Relaxed structures: Cd3Ti on amorphous SiO2

The learned potential PET-MAD made the oxide and the electrode by melting and quenching. DFT then relaxed the atoms toward forces of 0.1 eV/Å.

A periodic stack of oxide and electrode (Cd44O68Si34Ti15), relaxed in r2SCAN:
161
Lattice="10.5 0 0 0 10.5 0 0 0 25.3005" pbc="T T T"
Si 6.459 4.811 0.277
Si 3.714 5.955 0.41
O 8.847 2.599 0.454
O 2.841 4.623 0.783
O 5.222 5.636 0.846
Si 3.887 0.249 0.888
Si 0.208 7.114 0.915
O 5.242 9.82 0.87
O 7.832 9.989 0.928
O 0.472 5.519 1.011
O 9.092 7.297 0.978
O 0.795 2.843 1.249
O 3.278 7.263 1.223
O 2.612 9.827 1.233
O 7.643 4.996 1.374
Si 1.43 4.333 1.522
Si 9.804 2.35 1.733
O 3.982 1.415 2.026
Si 8.257 6.351 1.996
Si 2.534 8.432 2.034
O 0.975 7.955 2.091
O 9.656 0.792 2.267
Si 8.162 0.093 2.388
O 7.211 1.38 2.615
O 7.057 7.188 2.677
O 9.327 3.344 2.917
O 1.539 4.376 3.14
O 9.389 6.059 3.105
O 5.501 3.24 3.32
O 3.311 8.772 3.437
Si 4.303 2.083 3.473
O 7.807 9.52 3.576
Si 6.628 2.167 3.892
O 3.286 6.282 3.876
Si 7.163 8.065 4.034
O 2.951 2.484 4.261
O 5.365 1.177 4.427
Si 9.315 3.367 4.535
Si 1.728 3.534 4.513
Si 3.988 7.684 4.453
O 5.598 8.012 4.603
Si 9.518 6.309 4.687
O 7.883 2.582 4.859
O 0.317 2.796 4.922
O 0.571 6.733 5.013
O 8.304 7.377 5.023
Si 2.154 6.265 5.126
O 9.197 4.814 5.272
O 2.089 4.7 5.604
O 3.061 7.487 5.847
Cd 5.773 0.71 6.896
Cd 4.498 3.406 7.166
Cd 5.333 6.037 7.8
Cd 7.301 3.528 7.859
Cd 9.32 9.973 8.019
Cd 6.75 8.679 8.316
Cd 1.577 0.212 8.546
Cd 3.859 8.89 8.707
Cd 2.011 3.324 8.775
Ti 7.06 0.963 9.34
Cd 4.091 1.325 9.434
Cd 9.895 1.969 9.355
Cd 7.907 6.093 9.426
Cd 2.687 6.11 9.787
Cd 10.443 4.895 9.914
Cd 4.882 4.197 10.243
Ti 5.43 7.141 10.468
Ti 7.828 3.541 10.702
Cd 8.266 8.678 10.759
Ti 5.764 9.805 10.977
Cd 0.425 7.781 11.169
Cd 3.098 8.687 11.494
Cd 0.887 0.2 11.584
Ti 5.856 1.979 11.661
Ti 8.345 0.924 11.791
Cd 2.775 2.767 11.806
Ti 8.803 6.008 12.242
Cd 10.309 2.821 12.292
Cd 1.222 5.207 12.483
Ti 6.326 5.167 12.585
Cd 3.771 6.139 12.737
Ti 6.136 7.871 13.014
Cd 3.838 0.378 13.158
Ti 7.686 3.217 13.474
Cd 8.919 8.91 13.512
Cd 6.643 0.273 13.844
Cd 4.644 3.225 13.996
Cd 1.216 9.821 14.273
Ti 1.745 2.262 14.57
Cd 0.412 7.032 14.554
Ti 9.341 1.165 14.7
Ti 7.834 6.32 14.668
Cd 10.055 4.233 14.785
Cd 3.205 7.921 15.04
Ti 2.596 5.008 15.083
Ti 5.244 5.905 15.316
Cd 5.946 8.748 15.802
Cd 3.7 0.407 16.044
Cd 7.073 4.007 16.323
Cd 9.171 8.924 16.42
Cd 6.499 1.224 16.525
Cd 0.768 0.535 16.802
Cd 4.202 3.289 16.772
Cd 1.293 3.525 17.174
Cd 9.179 2.526 17.27
Cd 10.153 5.882 17.375
Cd 7.322 6.668 17.408
Cd 2.987 6.117 17.61
Cd 1.366 8.47 17.97
O 7.382 9.865 19.507
O 9.254 1.239 19.82
O 6.538 7.007 19.934
O 1.648 1.552 19.964
O 4.259 2.281 20.197
O 6.817 2.028 20.255
Si 7.792 0.74 20.371
Si 6.92 8.54 20.381
O 1.272 5.379 20.501
Si 0.128 1.607 20.604
O 5.702 4.489 20.628
Si 5.599 2.879 20.903
Si 2.921 1.836 20.979
Si 6.356 5.875 21.178
O 10.459 3.107 21.26
O 5.864 9.222 21.467
Si 1.189 4.121 21.599
O 8.062 8.335 21.572
O 0.214 0.424 21.684
O 2.994 7.023 21.7
O 2.468 3.156 21.822
O 7.798 5.43 21.798
Si 1.501 6.444 21.753
O 7.796 0.352 21.979
O 3.27 0.611 21.984
O 0.534 7.69 22.097
O 5.452 6.665 22.279
O 5.441 2.636 22.523
Si 7.191 9.409 22.476
O 1.234 5.209 22.837
Si 4.065 7.28 22.883
Si 0.161 0.221 23.261
O 7.826 2.612 23.335
Si 8.364 5.497 23.324
O 3.901 8.856 23.345
Si 3.152 10.313 23.391
Si 10.236 7.939 23.492
O 9.031 6.912 23.583
O 9.668 9.473 23.593
O 1.585 10.158 23.736
O 9.453 4.362 23.801
O 10.283 1.668 23.882
Si 6.324 2.39 23.858
O 6.864 9.032 24.007
O 3.688 6.336 24.143
Si 9.172 2.808 24.181
O 7.033 5.452 24.224
O 6.31 0.91 24.449
O 3.689 0.73 24.643
O 0.7 7.664 24.774
O 5.972 3.329 25.139
Si 6.56 10.046 25.247

A periodic stack of oxide and electrode (Cd44O68Si34Ti15), relaxed in r2SCAN:
161
Lattice="10.5 0 0 0 10.5 0 0 0 26.9954" pbc="T T T"
O 6.807 7.481 0.152
O 5.188 5.363 0.403
Si 3.425 8.496 0.484
Si 5.062 3.802 0.806
O 6.582 3.253 0.931
O 9.244 3.972 0.88
Si 0.134 4.831 0.993
Si 5.773 6.699 1.108
O 7.183 9.936 1.168
O 1.454 3.945 1.312
O 4.535 7.707 1.362
O 2.717 9.565 1.455
Si 8.024 3.239 1.681
O 8.448 1.696 1.861
O 2.315 1.618 1.993
O 4.072 3.673 2.093
O 10.397 5.86 2.217
Si 7.961 0.233 2.336
Si 2.516 3.194 2.27
O 6.585 6.271 2.444
Si 2.49 0.141 2.621
O 9.239 9.84 2.719
O 7.74 3.964 3.112
O 1.213 10.188 3.477
O 6.984 0.425 3.606
Si 7.274 5.425 3.645
O 3.721 0.239 3.673
Si 10.199 6.325 3.749
O 2.201 3.552 3.813
O 0.073 7.873 3.839
Si 10.34 9.446 3.825
O 8.637 6.128 4.188
O 4.729 7.527 4.39
O 0.769 5.574 4.706
O 6.118 5.294 4.804
O 10.454 1.925 4.857
Si 1.992 4.582 5.038
Si 6.693 0.387 5.191
Si 3.811 0.494 5.272
O 3.415 5.33 5.324
Si 4.808 6.128 5.265
O 9.823 9.889 5.297
O 5.29 1.163 5.502
O 6.436 9.313 5.603
Si 5.043 8.491 5.69
Si 9.594 0.894 5.848
O 2.542 1.307 5.824
O 7.976 1.056 5.965
Si 1.131 2.08 6.039
O 3.845 9.523 5.99
O 1.529 3.634 6.288
O 5.064 7.104 6.655
O 0.118 1.284 7.101
Cd 5.826 4.05 8.324
Cd 7.996 6.174 8.434
Cd 0.194 5.135 8.637
Cd 6.572 1.372 8.681
Ti 5.147 6.78 8.79
Cd 2.302 6.858 9.194
Cd 4.979 9.679 9.286
Cd 10.059 7.961 9.511
Cd 8.578 3.397 9.63
Cd 2.244 9.724 9.844
Cd 3.864 1.737 9.969
Cd 7.21 8.356 10.329
Cd 8.666 0.527 10.414
Cd 3.8 4.597 10.446
Cd 6.6 5.58 11.022
Cd 0.515 3.377 11.247
Ti 4.309 7.472 11.219
Cd 6.271 2.799 11.508
Cd 0.695 0.517 11.842
Cd 1.334 7.99 11.928
Cd 9.254 5.656 12.057
Cd 9.118 8.677 12.457
Cd 3.719 10.113 12.493
Cd 6.659 10.439 12.52
Cd 2.013 5.397 12.635
Cd 3.02 2.52 12.686
Cd 8.813 2.242 12.918
Cd 4.952 5.035 13.3
Ti 6.446 7.52 13.266
Ti 3.479 7.521 13.806
Cd 5.982 2.267 14.23
Ti 0.06 4.196 14.326
Ti 7.681 4.85 14.322
Ti 10.346 6.936 14.362
Ti 1.442 9.502 14.362
Ti 0.875 1.484 14.525
Ti 5.385 9.352 14.882
Cd 9.021 10.264 14.877
Ti 3.489 0.727 15.249
Cd 3.45 3.648 15.316
Ti 8.911 2.644 15.747
Cd 7.917 7.684 15.686
Ti 5.371 6.483 15.753
Cd 1.858 5.97 16.025
Ti 9.233 5.219 16.508
Cd 3.179 8.454 16.525
Cd 6.579 0.885 16.565
Ti 6.419 3.937 16.599
Cd 0.954 3.227 17.01
Cd 0.004 8.195 16.97
Cd 1.403 0.199 17.136
Cd 5.873 8.823 17.723
Cd 3.62 1.932 17.949
Cd 3.88 4.994 17.904
Cd 9.256 0.228 18.106
Cd 6.812 6.133 18.3
Cd 8.405 3.017 18.514
Cd 6.631 0.464 19.512
Cd 5.681 3.23 19.487
O 10.456 7.746 19.825
O 0.848 2.367 20.498
O 0.344 5.124 20.689
O 1.581 10.121 20.794
Si 0.508 8.868 20.947
Si 10.329 6.614 21.059
Si 0.245 3.638 21.349
Si 1.489 1.155 21.422
O 9.19 3.314 21.595
O 9.65 9.532 21.551
O 8.838 6.491 21.72
O 2.824 1.89 22.042
O 0.816 7.587 21.989
O 6.626 3.176 22.232
O 3.672 7.208 22.369
O 6.474 7.619 22.443
O 8.274 0.949 22.5
Si 8.125 2.538 22.514
O 0.451 0.982 22.677
Si 9.609 0.081 22.77
O 1.064 3.696 22.759
O 3.484 4.579 22.766
Si 7.791 6.785 22.93
Si 2.599 3.22 23
Si 5.024 7.73 23.168
Si 3.427 6.026 23.522
O 7.174 5.446 23.575
Si 6.755 3.922 23.723
O 4.839 9.227 23.732
O 8.124 3.076 24.078
O 8.543 7.545 24.129
O 9.612 9.919 24.222
O 4.784 6.553 24.325
O 2.962 2.753 24.502
O 5.489 3.611 24.636
O 2.198 6.028 24.58
O 4.886 1.021 24.958
Si 9.514 8.506 24.983
Si 4.407 2.532 25.188
O 0.46 7.848 25.171
Si 5.079 9.94 25.16
O 6.592 9.649 25.635
Si 1.388 6.709 25.824
O 4.068 9.338 26.26
O 8.912 8.803 26.456
O 0.463 5.624 26.61
O 4.271 2.882 26.742
O 2.385 7.41 26.888
Si 7.368 8.972 26.879

A periodic stack of oxide and electrode (Cd44O68Si34Ti15), relaxed in r2SCAN:
161
Lattice="10.5 0 0 0 10.5 0 0 0 27.9796" pbc="T T T"
O 4.28 2.309 0.162
O 7.257 9.207 0.717
Si 8.635 8.358 0.903
Si 5.772 9.702 1.084
O 2.202 1.071 1.155
O 9.59 9.451 1.57
O 5.625 0.718 1.74
Si 4.848 2.138 1.662
O 8.843 7.016 1.824
O 5.345 8.547 2.106
O 5.474 3.568 2.215
O 0.026 1.147 2.331
O 0.993 6.822 2.405
O 3.178 5.175 2.502
Si 1.61 1.485 2.646
O 3.544 2.411 2.725
Si 9.559 10.482 2.791
Si 9.954 6.451 2.888
Si 4.095 3.966 3.073
O 9.905 4.838 3.067
Si 2.364 6.433 3.196
O 8.098 0.578 3.271
O 1.199 2.931 3.357
O 3.409 7.64 3.418
Si 4.932 8.158 3.588
O 2.161 0.37 3.721
Si 10.357 3.598 4.023
O 10.144 9.736 4.098
O 8.986 2.774 4.319
O 5.89 7.061 4.347
O 9.6 7.068 4.338
O 5.113 9.506 4.477
Si 8.014 1.506 4.63
O 4.323 4.241 4.623
O 1.873 6.062 4.67
O 6.463 1.909 5.019
Si 2.444 0.351 5.321
O 3.579 1.543 5.464
O 0.424 4.037 5.492
Si 10.041 10.144 5.659
O 8.758 0.651 5.826
Si 9.455 7.208 5.941
O 0.959 0.39 6.036
Si 5.125 1.766 6.006
Si 1.304 5.309 5.965
Si 6.246 6.918 5.953
Si 4.809 9.514 6.085
O 3.173 9.572 6.067
Si 4.288 4.511 6.231
O 7.858 6.833 6.241
O 9.741 8.742 6.426
O 5.395 5.66 6.528
O 0.159 6.303 6.632
O 2.736 4.856 6.69
O 5.56 8.219 6.692
O 5.413 0.356 6.779
O 4.928 3.139 6.865
Cd 0.975 3.382 9.299
Cd 8.425 4.158 9.36
Cd 9.273 1.315 9.461
Cd 7.3 9.677 9.455
Cd 5.114 7.797 9.925
Cd 3.811 3.03 10.046
Cd 6.538 1.971 10.076
Cd 7.832 6.95 10.127
Cd 2.86 5.647 10.165
Cd 10.495 5.973 10.186
Cd 4.238 0.15 10.325
Cd 1.363 0.628 10.348
Cd 2.358 8.359 10.46
Cd 9.897 8.823 11.155
Cd 5.926 5.107 11.309
Cd 8.022 3.138 12.395
Cd 7.621 0.038 12.483
Cd 10.194 1.084 12.722
Cd 5.168 2.358 12.672
Ti 1.159 6.96 12.695
Cd 0.294 4.065 12.757
Cd 3.158 4.506 12.801
Ti 8.89 6.213 12.784
Ti 6.677 7.639 12.786
Ti 3.846 7.213 12.866
Ti 1.918 9.655 12.919
Cd 4.866 9.897 12.986
Cd 2.352 1.878 13.248
Ti 9.853 8.645 13.916
Ti 5.713 5.22 14.099
Ti 10.461 6.16 15.041
Ti 5.095 7.662 15.118
Ti 2.054 8.16 15.079
Cd 8.368 4.167 15.188
Ti 7.747 6.911 15.156
Cd 9.052 1.314 15.345
Cd 6.357 2.167 15.295
Cd 7.085 9.768 15.313
Ti 1.165 0.295 15.399
Ti 3.762 3.214 15.433
Ti 3.146 5.754 15.391
Cd 3.995 0.186 15.577
Cd 0.828 3.374 15.676
Ti 5.694 5.186 16.684
Cd 9.776 8.722 16.679
Cd 2.412 1.784 17.599
Cd 1.157 6.431 17.584
Cd 6.76 7.943 17.648
Cd 8.819 5.763 17.651
Cd 2.026 9.415 17.814
Cd 3.894 7.259 17.908
Cd 10.199 1.026 17.993
Cd 5.326 2.39 17.988
Cd 3.236 4.445 18.09
Cd 7.418 0.301 18.291
Cd 4.696 9.94 18.71
Cd 8.193 3.062 18.77
Cd 0.518 3.923 18.945
Cd 6.262 5.469 19.367
O 8.56 9.532 20.621
O 0.953 8.755 21.151
O 6.543 7.992 21.476
Si 10.018 9.452 21.464
O 10.392 0.52 21.612
O 3.779 8.556 21.707
O 2.191 6.544 21.821
Si 2.194 8.15 22.017
Si 7.714 9.029 21.962
O 4.76 6.112 22.109
Si 5.107 7.713 22.218
O 0.494 2.889 22.519
Si 3.288 5.744 22.722
O 9.188 8.665 22.681
O 2.772 4.223 22.754
Si 0.01 1.407 22.932
O 6.956 9.974 23.072
Si 1.334 3.913 23.453
O 1.925 8.454 23.602
O 0.472 5.259 23.794
O 5.366 8.091 23.776
O 9.175 1.338 23.912
O 0.928 0.653 24.085
O 3.31 6.353 24.237
Si 6.25 9.302 24.398
O 1.627 3.202 24.866
Si 2.49 7.608 24.886
Si 10.129 0.682 25.113
O 9.356 6.932 25.108
O 5.242 10.257 25.237
Si 0.117 5.918 25.257
O 7.38 8.68 25.373
O 9.749 9.713 25.638
O 1.318 6.899 25.751
Si 8.894 8.327 25.829
O 3.307 8.579 25.878
Si 0.753 3.178 26.228
O 10.305 1.834 26.254
O 10.467 4.621 26.272
Si 4.088 9.915 26.352
O 3.022 0.625 26.6
O 1.836 2.967 27.399
O 9.029 7.943 27.387
Si 2.798 1.723 27.787
O 4.833 9.644 27.759
